Relaxed structures: Fm-3m LaMg3(100) on Fm-3m Cu(100)

2 cells of LaMg3(100) on 9 of Cu(100), with [010] along [011]; the film is strained by +1.4% and +1.4% in the plane and −1.2% along its normal. The learned potential PET-MAD placed the film on the substrate, for up to three pairs of terminations. DFT then relaxed up to 6 Å on each side of the interface, with the rest of the substrate held and the rest of the film rigid, and the same atoms of each slab alone.

The interface (63 Cu, 8 La and 24 Mg atoms), relaxed in r2SCAN+rVV10:
95
Lattice="7.5718 0 0 0 7.5718 0 0 0 38.4" pbc="T T F"
Cu 0 2.523 6.613
Cu 2.524 2.523 6.613
Cu 5.048 2.523 6.613
Cu 0 5.047 6.613
Cu 2.524 5.047 6.613
Cu 5.048 5.047 6.613
Cu 0 7.57 6.613
Cu 2.524 7.57 6.613
Cu 5.048 7.57 6.613
Cu 1.261 1.261 8.331
Cu 3.785 1.261 8.331
Cu 6.309 1.261 8.331
Cu 1.261 3.784 8.331
Cu 3.785 3.784 8.331
Cu 6.309 3.784 8.331
Cu 1.261 6.308 8.331
Cu 3.785 6.308 8.331
Cu 6.309 6.308 8.331
Cu 0.001 0.001 10.109
Cu 2.525 0.001 10.109
Cu 5.048 0.001 10.109
Cu 0.001 2.525 10.109
Cu 2.525 2.525 10.109
Cu 5.048 2.525 10.109
Cu 0.001 5.049 10.109
Cu 2.525 5.049 10.109
Cu 5.048 5.049 10.109
Cu 1.262 1.262 11.863
Cu 3.786 1.262 11.863
Cu 6.31 1.262 11.863
Cu 1.262 3.786 11.863
Cu 3.786 3.786 11.863
Cu 6.31 3.786 11.863
Cu 1.262 6.31 11.863
Cu 3.786 6.31 11.863
Cu 6.31 6.31 11.863
Cu 0 0 13.648
Cu 2.507 0 13.648
Cu 5.065 0 13.648
Cu 0 2.506 13.648
Cu 2.507 2.506 13.642
Cu 5.065 2.506 13.642
Cu 0 5.064 13.648
Cu 2.507 5.064 13.642
Cu 5.065 5.064 13.642
Cu 3.786 3.784 15.311
Cu 3.786 1.247 15.389
Cu 1.248 3.784 15.388
Cu 6.324 3.784 15.388
Cu 3.786 6.323 15.387
Cu 1.242 1.241 15.471
Cu 6.33 1.241 15.471
Cu 1.242 6.328 15.47
Cu 6.33 6.328 15.47
Cu 2.566 2.564 17.106
Cu 5.007 2.564 17.107
Cu 2.565 5.005 17.104
Cu 5.006 5.006 17.105
Cu 0 2.571 17.212
Cu 0 4.997 17.21
Cu 2.574 7.569 17.211
Cu 4.999 7.569 17.212
Cu 0.001 7.569 17.382
Mg 1.505 1.499 19.138
Mg 6.071 1.498 19.138
Mg 1.504 6.065 19.137
Mg 6.071 6.065 19.138
La 3.789 3.782 19.823
Mg 0.003 3.781 20.832
Mg 3.788 7.566 20.831
La 0.003 7.566 21.461
Mg 2.184 2.175 22.528
Mg 5.393 2.175 22.528
Mg 2.183 5.385 22.529
Mg 5.394 5.385 22.529
La 0.003 3.779 24.589
Mg 3.789 3.779 24.589
Mg 0.003 7.565 24.589
La 3.789 7.565 24.589
Mg 1.896 1.886 26.434
Mg 5.682 1.886 26.434
Mg 1.896 5.672 26.434
Mg 5.682 5.672 26.434
La 3.784 3.781 28.216
La 7.57 7.567 28.216
Mg 0.006 3.78 28.264
Mg 3.792 7.566 28.264
Mg 1.894 1.886 30.059
Mg 5.689 1.894 30.061
Mg 1.903 5.68 30.061
Mg 5.68 5.672 30.059
Mg 3.788 3.778 31.689
Mg 0.002 7.564 31.689
La 0.003 3.784 31.95
La 3.789 7.57 31.95

The strained slab of Fm-3m LaMg3(100) alone (8 La and 24 Mg atoms), relaxed in r2SCAN+rVV10:
32
Lattice="7.5718 0 0 0 7.5718 0 0 0 25.92" pbc="T T F"
Mg 1.894 1.875 6.54
Mg 5.684 1.883 6.54
Mg 1.898 5.669 6.54
Mg 5.68 5.661 6.54
Mg 0.004 3.772 8.411
Mg 3.79 7.558 8.411
La 3.788 3.772 8.522
La 0.002 7.558 8.522
Mg 1.895 1.878 10.263
Mg 5.681 1.88 10.263
Mg 1.896 5.666 10.263
Mg 5.681 5.664 10.263
La 0.003 3.772 12.05
Mg 3.788 3.772 12.05
Mg 0.003 7.558 12.05
La 3.788 7.558 12.05
Mg 1.895 1.879 13.895
Mg 5.681 1.879 13.895
Mg 1.895 5.665 13.895
Mg 5.681 5.665 13.895
Mg 0.006 3.773 15.725
La 3.784 3.774 15.677
Mg 3.792 7.559 15.725
La 7.569 7.56 15.677
Mg 1.894 1.879 17.52
Mg 5.688 1.887 17.522
Mg 1.902 5.673 17.522
Mg 5.68 5.665 17.52
Mg 3.788 3.771 19.15
Mg 0.002 7.557 19.15
La 0.003 3.777 19.411
La 3.789 7.563 19.411

The interface (63 Cu, 8 La and 24 Mg atoms), relaxed in r2SCAN+rVV10:
95
Lattice="7.5718 0 0 0 7.5718 0 0 0 40.32" pbc="T T F"
Cu 0 2.523 7.331
Cu 2.524 2.523 7.331
Cu 5.048 2.523 7.331
Cu 0 5.047 7.331
Cu 2.524 5.047 7.331
Cu 5.048 5.047 7.331
Cu 0 7.57 7.331
Cu 2.524 7.57 7.331
Cu 5.048 7.57 7.331
Cu 1.261 1.261 9.049
Cu 3.785 1.261 9.049
Cu 6.309 1.261 9.049
Cu 1.261 3.784 9.049
Cu 3.785 3.784 9.049
Cu 6.309 3.784 9.049
Cu 1.261 6.308 9.049
Cu 3.785 6.308 9.049
Cu 6.309 6.308 9.049
Cu 0.001 0.001 10.827
Cu 2.525 0.001 10.827
Cu 5.048 0.001 10.827
Cu 0.001 2.525 10.827
Cu 2.525 2.525 10.827
Cu 5.048 2.525 10.827
Cu 0.001 5.049 10.827
Cu 2.525 5.049 10.827
Cu 5.048 5.049 10.827
Cu 1.262 1.262 12.581
Cu 3.786 1.262 12.581
Cu 6.31 1.262 12.581
Cu 1.262 3.786 12.581
Cu 3.786 3.786 12.581
Cu 6.31 3.786 12.581
Cu 1.262 6.31 12.581
Cu 3.786 6.31 12.581
Cu 6.31 6.31 12.581
Cu 5.031 0.001 14.366
Cu 0.029 2.505 14.356
Cu 2.525 2.506 14.366
Cu 5.041 2.516 14.358
Cu 0.019 5.067 14.364
Cu 2.518 5.073 14.371
Cu 5.029 5.077 14.356
Cu 0.026 7.567 14.371
Cu 2.52 7.569 14.376
Cu 6.322 3.798 16.027
Cu 6.321 1.242 16.098
Cu 1.294 3.788 16.12
Cu 3.766 3.796 16.096
Cu 6.313 6.342 16.119
Cu 1.324 1.198 16.208
Cu 3.793 1.269 16.173
Cu 1.255 6.303 16.228
Cu 3.722 6.372 16.204
Cu 0.002 2.522 17.69
Cu 5.045 5.051 17.685
Cu 5.137 2.614 17.862
Cu 7.49 4.966 17.921
Cu 5.074 0.115 17.952
Cu 2.641 2.55 17.953
Cu 2.46 4.997 18.001
Cu 7.521 7.505 18.004
Cu 2.527 7.57 18.2
Mg 4.382 1.842 20.237
La 0.74 1.982 20.171
La 4.524 5.772 20.171
Mg 0.879 5.914 20.206
Mg 2.631 0.09 22.113
Mg 6.428 0.088 22.079
Mg 2.628 3.888 22.078
Mg 6.432 3.891 22.073
La 4.543 2.004 23.821
La 0.736 5.768 23.844
Mg 0.743 1.995 23.891
Mg 4.535 5.775 23.891
Mg 2.639 0.099 25.692
Mg 6.425 0.099 25.692
Mg 2.639 3.885 25.692
Mg 6.425 3.885 25.692
La 0.747 1.992 27.538
Mg 4.532 1.992 27.538
Mg 0.747 5.778 27.538
La 4.532 5.778 27.538
Mg 2.645 0.1 29.328
Mg 6.43 0.098 29.328
Mg 2.644 3.884 29.328
Mg 6.431 3.886 29.328
La 4.534 1.992 31.138
La 0.749 5.778 31.138
Mg 0.75 1.99 31.179
Mg 4.536 5.776 31.179
Mg 2.638 0.092 33.074
Mg 6.433 0.104 33.075
Mg 2.647 3.89 33.075
Mg 6.424 3.878 33.074

The strained slab of Fm-3m LaMg3(100) alone (8 La and 24 Mg atoms), relaxed in r2SCAN+rVV10:
32
Lattice="7.5718 0 0 0 7.5718 0 0 0 25.92" pbc="T T F"
La 0.775 2.02 6.46
La 4.562 5.806 6.459
Mg 4.564 2.024 6.702
Mg 0.778 5.811 6.703
Mg 2.672 0.129 8.347
Mg 6.452 0.126 8.349
Mg 2.668 3.912 8.347
Mg 6.456 3.915 8.348
Mg 0.777 2.02 10.144
Mg 4.562 5.806 10.144
La 4.563 2.022 10.219
La 0.778 5.807 10.218
Mg 2.671 0.128 12.022
Mg 6.457 0.128 12.022
Mg 2.671 3.914 12.022
Mg 6.457 3.914 12.022
La 0.778 2.021 13.867
Mg 4.564 2.021 13.867
Mg 0.778 5.807 13.867
La 4.564 5.807 13.867
Mg 2.677 0.129 15.658
Mg 6.461 0.127 15.657
Mg 2.675 3.913 15.657
Mg 6.462 3.915 15.658
Mg 0.781 2.019 17.508
La 4.566 2.021 17.468
La 0.78 5.807 17.468
Mg 4.567 5.805 17.508
Mg 2.67 0.121 19.403
Mg 6.465 0.133 19.405
Mg 2.679 3.919 19.405
Mg 6.456 3.906 19.403
